Relaxed structures from a DFT study of these cases:
- the reaction C6H6 → C6H5* + H* (by C-H scission) on bare Cu(111)
- C6H6 adsorbed on bare Cu(111)

They can include metastable forms and reference structures, such as a clean host or a free molecule. Learned potentials proposed many of the starting structures, and made any amorphous part.

A slab (C6Cu64H6), relaxed in r2SCAN+rVV10 with the first 32 atoms held:
76
Lattice="10.07 0 0 -5.035 8.7209 0 0 0 25" pbc="T T F"
Cu 0 1.454 6
Cu 2.518 1.454 6
Cu 5.035 1.454 6
Cu 7.552 1.454 6
Cu -1.259 3.634 6
Cu 1.259 3.634 6
Cu 3.776 3.634 6
Cu 6.294 3.634 6
Cu -2.518 5.814 6
Cu 0 5.814 6
Cu 2.518 5.814 6
Cu 5.035 5.814 6
Cu -3.776 7.994 6
Cu -1.259 7.994 6
Cu 1.259 7.994 6
Cu 3.776 7.994 6
Cu 1.259 0.727 8.056
Cu 3.776 0.727 8.056
Cu 6.294 0.727 8.056
Cu 8.811 0.727 8.056
Cu 0 2.907 8.056
Cu 2.518 2.907 8.056
Cu 5.035 2.907 8.056
Cu 7.552 2.907 8.056
Cu -1.259 5.087 8.056
Cu 1.259 5.087 8.056
Cu 3.776 5.087 8.056
Cu 6.294 5.087 8.056
Cu -2.518 7.267 8.056
Cu 0 7.267 8.056
Cu 2.518 7.267 8.056
Cu 5.035 7.267 8.056
Cu 2.51 0.005 10.137
Cu 5.026 0.003 10.104
Cu 7.544 0.008 10.092
Cu 10.063 0.003 10.105
Cu 1.253 2.185 10.105
Cu 3.766 2.184 10.104
Cu 6.287 2.185 10.096
Cu 8.802 2.186 10.096
Cu -0.011 4.364 10.092
Cu 2.51 4.367 10.098
Cu 5.03 4.363 10.092
Cu 7.545 4.364 10.096
Cu -1.266 6.547 10.104
Cu 1.252 6.545 10.098
Cu 3.767 6.545 10.098
Cu 6.285 6.548 10.104
Cu -0.02 1.465 12.127
Cu 5.035 1.465 12.126
Cu 7.543 1.46 12.14
Cu -1.269 3.639 12.14
Cu 6.284 3.639 12.139
Cu 1.245 3.652 12.13
Cu 3.77 3.652 12.129
Cu -2.527 5.808 12.125
Cu -0.001 5.81 12.13
Cu 2.508 5.82 12.144
Cu 5.017 5.811 12.129
Cu 1.261 7.997 12.13
Cu 3.754 7.997 12.13
Cu 2.507 1.482 12.157
Cu -3.806 7.989 12.158
Cu -1.248 7.988 12.158
C 1.298 0.695 14.959
C 3.713 0.7 14.959
H 0.357 1.236 14.97
H 4.652 1.245 14.969
C 2.504 1.396 14.957
H 2.503 2.48 14.979
H -2.522 6.242 14.968
C -2.525 7.326 14.958
H -0.378 7.485 14.974
H 5.397 7.477 14.975
C -3.736 8.02 14.956
C -1.317 8.025 14.955

A slab (C6Cu64H6), relaxed in r2SCAN+rVV10 with the first 32 atoms held:
76
Lattice="10.07 0 0 -5.035 8.7209 0 0 0 25" pbc="T T F"
Cu 0 1.454 6
Cu 2.518 1.454 6
Cu 5.035 1.454 6
Cu 7.552 1.454 6
Cu -1.259 3.634 6
Cu 1.259 3.634 6
Cu 3.776 3.634 6
Cu 6.294 3.634 6
Cu -2.518 5.814 6
Cu 0 5.814 6
Cu 2.518 5.814 6
Cu 5.035 5.814 6
Cu -3.776 7.994 6
Cu -1.259 7.994 6
Cu 1.259 7.994 6
Cu 3.776 7.994 6
Cu 1.259 0.727 8.056
Cu 3.776 0.727 8.056
Cu 6.294 0.727 8.056
Cu 8.811 0.727 8.056
Cu 0 2.907 8.056
Cu 2.518 2.907 8.056
Cu 5.035 2.907 8.056
Cu 7.552 2.907 8.056
Cu -1.259 5.087 8.056
Cu 1.259 5.087 8.056
Cu 3.776 5.087 8.056
Cu 6.294 5.087 8.056
Cu -2.518 7.267 8.056
Cu 0 7.267 8.056
Cu 2.518 7.267 8.056
Cu 5.035 7.267 8.056
Cu 2.505 0.003 10.091
Cu 5.024 0.004 10.098
Cu 7.543 0.004 10.099
Cu 10.063 0.003 10.091
Cu 1.249 2.185 10.103
Cu 3.766 2.184 10.098
Cu 6.284 2.184 10.101
Cu 8.801 2.183 10.097
Cu -0.006 4.367 10.114
Cu 2.504 4.366 10.114
Cu 5.026 4.365 10.098
Cu 7.541 4.365 10.098
Cu -1.269 6.545 10.103
Cu 1.249 6.541 10.115
Cu 3.767 6.545 10.102
Cu 6.284 6.548 10.091
Cu -0.016 1.45 12.129
Cu 2.509 1.449 12.129
Cu 5.023 1.458 12.143
Cu 7.54 1.458 12.143
Cu -1.283 3.631 12.125
Cu 3.777 3.631 12.128
Cu 6.282 3.638 12.144
Cu -2.54 5.819 12.129
Cu 2.526 5.829 12.149
Cu 5.035 5.819 12.129
Cu -3.788 7.999 12.137
Cu -1.278 8.007 12.129
Cu 1.246 8.012 12.128
Cu 3.771 8.008 12.128
Cu 1.247 3.622 12.152
Cu -0.03 5.828 12.152
H 1.335 2.668 15.003
C 1.315 3.752 14.993
H -0.834 3.869 14.988
H 3.459 3.949 15.007
C 0.095 4.428 14.992
C 2.509 4.473 15.002
C 0.068 5.823 15.001
C 2.484 5.867 15.008
H -0.881 6.347 15.015
H 3.413 6.426 15.025
C 1.263 6.542 15.014
H 1.243 7.627 15.032

A slab (C6Cu64H6), relaxed in r2SCAN+rVV10 with the first 32 atoms held:
76
Lattice="10.07 0 0 -5.035 8.7209 0 0 0 25" pbc="T T F"
Cu 0 1.454 6
Cu 2.518 1.454 6
Cu 5.035 1.454 6
Cu 7.552 1.454 6
Cu -1.259 3.634 6
Cu 1.259 3.634 6
Cu 3.776 3.634 6
Cu 6.294 3.634 6
Cu -2.518 5.814 6
Cu 0 5.814 6
Cu 2.518 5.814 6
Cu 5.035 5.814 6
Cu -3.776 7.994 6
Cu -1.259 7.994 6
Cu 1.259 7.994 6
Cu 3.776 7.994 6
Cu 1.259 0.727 8.056
Cu 3.776 0.727 8.056
Cu 6.294 0.727 8.056
Cu 8.811 0.727 8.056
Cu 0 2.907 8.056
Cu 2.518 2.907 8.056
Cu 5.035 2.907 8.056
Cu 7.552 2.907 8.056
Cu -1.259 5.087 8.056
Cu 1.259 5.087 8.056
Cu 3.776 5.087 8.056
Cu 6.294 5.087 8.056
Cu -2.518 7.267 8.056
Cu 0 7.267 8.056
Cu 2.518 7.267 8.056
Cu 5.035 7.267 8.056
Cu 2.508 0.004 10.099
Cu 5.026 0.007 10.104
Cu 7.545 0.007 10.104
Cu 10.063 0.004 10.098
Cu 1.251 2.188 10.093
Cu 3.77 2.183 10.104
Cu 6.286 2.185 10.136
Cu 8.802 2.183 10.104
Cu -0.007 4.366 10.095
Cu 2.508 4.366 10.096
Cu 5.029 4.365 10.104
Cu 7.542 4.364 10.104
Cu -1.264 6.544 10.093
Cu 1.251 6.544 10.095
Cu 3.765 6.544 10.093
Cu 6.285 6.547 10.099
Cu 0.002 1.456 12.13
Cu 2.495 1.456 12.13
Cu -1.258 3.646 12.122
Cu 1.249 3.64 12.139
Cu 3.755 3.645 12.123
Cu -2.525 5.831 12.129
Cu -0.01 5.82 12.138
Cu 2.507 5.819 12.139
Cu 5.021 5.831 12.13
Cu -3.787 8 12.145
Cu -1.277 7.992 12.129
Cu 1.249 7.988 12.122
Cu 3.775 7.991 12.13
Cu 5.006 1.449 12.158
Cu 7.561 1.448 12.158
Cu 6.283 3.661 12.158
H 7.482 0.01 15.001
H 5.002 0.063 15.006
C 5.563 0.99 14.988
C 6.961 0.96 14.985
H 8.766 2.129 15.001
H 3.81 2.236 15.005
C 4.893 2.211 14.987
C 7.683 2.151 14.985
C 5.618 3.407 14.987
C 7.01 3.377 14.987
H 7.573 4.303 15.004
H 5.096 4.356 15.004

A slab (C6Cu64H6), relaxed in r2SCAN+rVV10 with the first 32 atoms held:
76
Lattice="10.07 0 0 -5.035 8.7209 0 0 0 25" pbc="T T F"
Cu 0 1.454 6
Cu 2.518 1.454 6
Cu 5.035 1.454 6
Cu 7.552 1.454 6
Cu -1.259 3.634 6
Cu 1.259 3.634 6
Cu 3.776 3.634 6
Cu 6.294 3.634 6
Cu -2.518 5.814 6
Cu 0 5.814 6
Cu 2.518 5.814 6
Cu 5.035 5.814 6
Cu -3.776 7.994 6
Cu -1.259 7.994 6
Cu 1.259 7.994 6
Cu 3.776 7.994 6
Cu 1.259 0.727 8.056
Cu 3.776 0.727 8.056
Cu 6.294 0.727 8.056
Cu 8.811 0.727 8.056
Cu 0 2.907 8.056
Cu 2.518 2.907 8.056
Cu 5.035 2.907 8.056
Cu 7.552 2.907 8.056
Cu -1.259 5.087 8.056
Cu 1.259 5.087 8.056
Cu 3.776 5.087 8.056
Cu 6.294 5.087 8.056
Cu -2.518 7.267 8.056
Cu 0 7.267 8.056
Cu 2.518 7.267 8.056
Cu 5.035 7.267 8.056
Cu 2.51 0.003 10.096
Cu 5.024 0.003 10.093
Cu 7.544 0.006 10.099
Cu 10.064 0.003 10.093
Cu 1.25 2.187 10.103
Cu 3.769 2.187 10.103
Cu 6.287 2.184 10.099
Cu 8.801 2.184 10.098
Cu -0.007 4.363 10.103
Cu 2.509 4.365 10.134
Cu 5.026 4.363 10.104
Cu 7.544 4.368 10.093
Cu -1.269 6.546 10.096
Cu 1.253 6.545 10.104
Cu 3.766 6.545 10.104
Cu 6.287 6.546 10.095
Cu 2.508 1.448 12.123
Cu -0.018 1.451 12.129
Cu 5.033 1.45 12.13
Cu 7.542 1.458 12.145
Cu -1.281 3.636 12.13
Cu 6.294 3.636 12.132
Cu -2.528 5.82 12.139
Cu -0.02 5.825 12.124
Cu 5.035 5.825 12.123
Cu -3.786 8 12.138
Cu -1.269 7.999 12.139
Cu 1.246 8.01 12.131
Cu 3.769 8.01 12.131
Cu 1.23 3.629 12.155
Cu 3.784 3.629 12.156
Cu 2.507 5.838 12.156
H 3.576 2.122 15.016
H 1.103 2.311 15.019
C 3.108 3.1 15.003
C 1.714 3.207 15.002
C 3.895 4.249 15.003
H 4.976 4.167 15.019
H 0.032 4.547 15.017
C 1.113 4.463 15.003
C 3.291 5.509 15.005
C 1.902 5.616 15.003
H 3.904 6.403 15.022
H 1.433 6.593 15.02

A slab (C6Cu64H6), relaxed in r2SCAN+rVV10 with the first 32 atoms held:
76
Lattice="10.07 0 0 -5.035 8.7209 0 0 0 25" pbc="T T F"
Cu 0 1.454 6
Cu 2.518 1.454 6
Cu 5.035 1.454 6
Cu 7.552 1.454 6
Cu -1.259 3.634 6
Cu 1.259 3.634 6
Cu 3.776 3.634 6
Cu 6.294 3.634 6
Cu -2.518 5.814 6
Cu 0 5.814 6
Cu 2.518 5.814 6
Cu 5.035 5.814 6
Cu -3.776 7.994 6
Cu -1.259 7.994 6
Cu 1.259 7.994 6
Cu 3.776 7.994 6
Cu 1.259 0.727 8.056
Cu 3.776 0.727 8.056
Cu 6.294 0.727 8.056
Cu 8.811 0.727 8.056
Cu 0 2.907 8.056
Cu 2.518 2.907 8.056
Cu 5.035 2.907 8.056
Cu 7.552 2.907 8.056
Cu -1.259 5.087 8.056
Cu 1.259 5.087 8.056
Cu 3.776 5.087 8.056
Cu 6.294 5.087 8.056
Cu -2.518 7.267 8.056
Cu 0 7.267 8.056
Cu 2.518 7.267 8.056
Cu 5.035 7.267 8.056
Cu 2.509 0.007 10.093
Cu 5.028 0.003 10.104
Cu 7.544 0.005 10.134
Cu 10.06 0.003 10.103
Cu 1.252 2.186 10.096
Cu 3.766 2.186 10.096
Cu 6.287 2.185 10.104
Cu 8.801 2.184 10.103
Cu -0.006 4.363 10.092
Cu 2.509 4.363 10.096
Cu 5.024 4.364 10.093
Cu 7.544 4.367 10.098
Cu -1.269 6.544 10.098
Cu 1.25 6.547 10.104
Cu 3.769 6.547 10.104
Cu 6.287 6.545 10.099
Cu -0.001 1.465 12.125
Cu 2.506 1.459 12.139
Cu 5.014 1.464 12.125
Cu 1.249 3.64 12.138
Cu 3.766 3.639 12.139
Cu -1.266 3.651 12.129
Cu 6.28 3.651 12.13
Cu -2.528 5.82 12.144
Cu -0.018 5.811 12.129
Cu 2.509 5.808 12.125
Cu 5.033 5.811 12.131
Cu -3.777 7.998 12.131
Cu -1.282 7.996 12.129
Cu 7.541 1.48 12.155
Cu 1.229 7.989 12.156
Cu 3.784 7.99 12.154
C 6.209 0.453 14.973
H 5.181 0.799 14.977
C 8.577 0.93 14.992
C 7.257 1.377 14.978
H -0.679 1.647 15.006
H 7.042 2.439 14.992
H 2.986 6.299 15.003
H 0.635 7.09 14.992
C 2.772 7.362 14.99
C 1.448 7.807 14.978
H 4.846 7.937 15.017
C 3.818 8.282 14.993

A slab (C6Cu64H6), relaxed in r2SCAN+rVV10 with the first 32 atoms held:
76
Lattice="10.07 0 0 -5.035 8.7209 0 0 0 25" pbc="T T F"
Cu 0 1.454 6
Cu 2.518 1.454 6
Cu 5.035 1.454 6
Cu 7.552 1.454 6
Cu -1.259 3.634 6
Cu 1.259 3.634 6
Cu 3.776 3.634 6
Cu 6.294 3.634 6
Cu -2.518 5.814 6
Cu 0 5.814 6
Cu 2.518 5.814 6
Cu 5.035 5.814 6
Cu -3.776 7.994 6
Cu -1.259 7.994 6
Cu 1.259 7.994 6
Cu 3.776 7.994 6
Cu 1.259 0.727 8.056
Cu 3.776 0.727 8.056
Cu 6.294 0.727 8.056
Cu 8.811 0.727 8.056
Cu 0 2.907 8.056
Cu 2.518 2.907 8.056
Cu 5.035 2.907 8.056
Cu 7.552 2.907 8.056
Cu -1.259 5.087 8.056
Cu 1.259 5.087 8.056
Cu 3.776 5.087 8.056
Cu 6.294 5.087 8.056
Cu -2.518 7.267 8.056
Cu 0 7.267 8.056
Cu 2.518 7.267 8.056
Cu 5.035 7.267 8.056
Cu 5.029 0.006 10.082
Cu 7.546 0.027 10.11
Cu 1.254 2.19 10.089
Cu 3.767 2.196 10.084
Cu 6.294 2.195 10.121
Cu 8.799 2.19 10.114
Cu -0.025 4.354 10.117
Cu 2.512 4.368 10.091
Cu 7.537 4.364 10.144
Cu -1.276 6.541 10.097
Cu 1.258 6.542 10.077
Cu 3.779 6.538 10.103
Cu 6.279 6.539 10.062
Cu -2.535 8.719 10.108
Cu 5.034 8.713 10.102
Cu 5.055 4.359 10.156
Cu 0.031 1.439 12.102
Cu 4.977 1.447 12.082
Cu 2.505 1.462 12.132
Cu 1.259 3.641 12.128
Cu 3.743 3.644 12.136
Cu -0.001 5.837 12.104
Cu 2.506 5.821 12.128
Cu -2.542 5.881 12.124
Cu -1.249 8.015 12.127
Cu 1.241 7.986 12.104
Cu 3.754 8.001 12.119
Cu 7.563 1.437 12.187
Cu -1.238 3.643 12.195
Cu 5.017 5.84 12.186
Cu -3.786 8.001 12.183
Cu 6.239 3.627 12.3
H -3.778 6.556 13.13
C 7.272 3.04 13.881
H 6.306 1.118 14.246
H -1.741 4.917 14.227
C 7.187 1.729 14.439
C -1.752 3.845 14.423
C 8.132 1.233 15.342
C -0.808 3.345 15.326
H 8.023 0.223 15.721
H -0.027 4.002 15.692
C -0.872 2.025 15.751
H -0.125 1.631 16.429
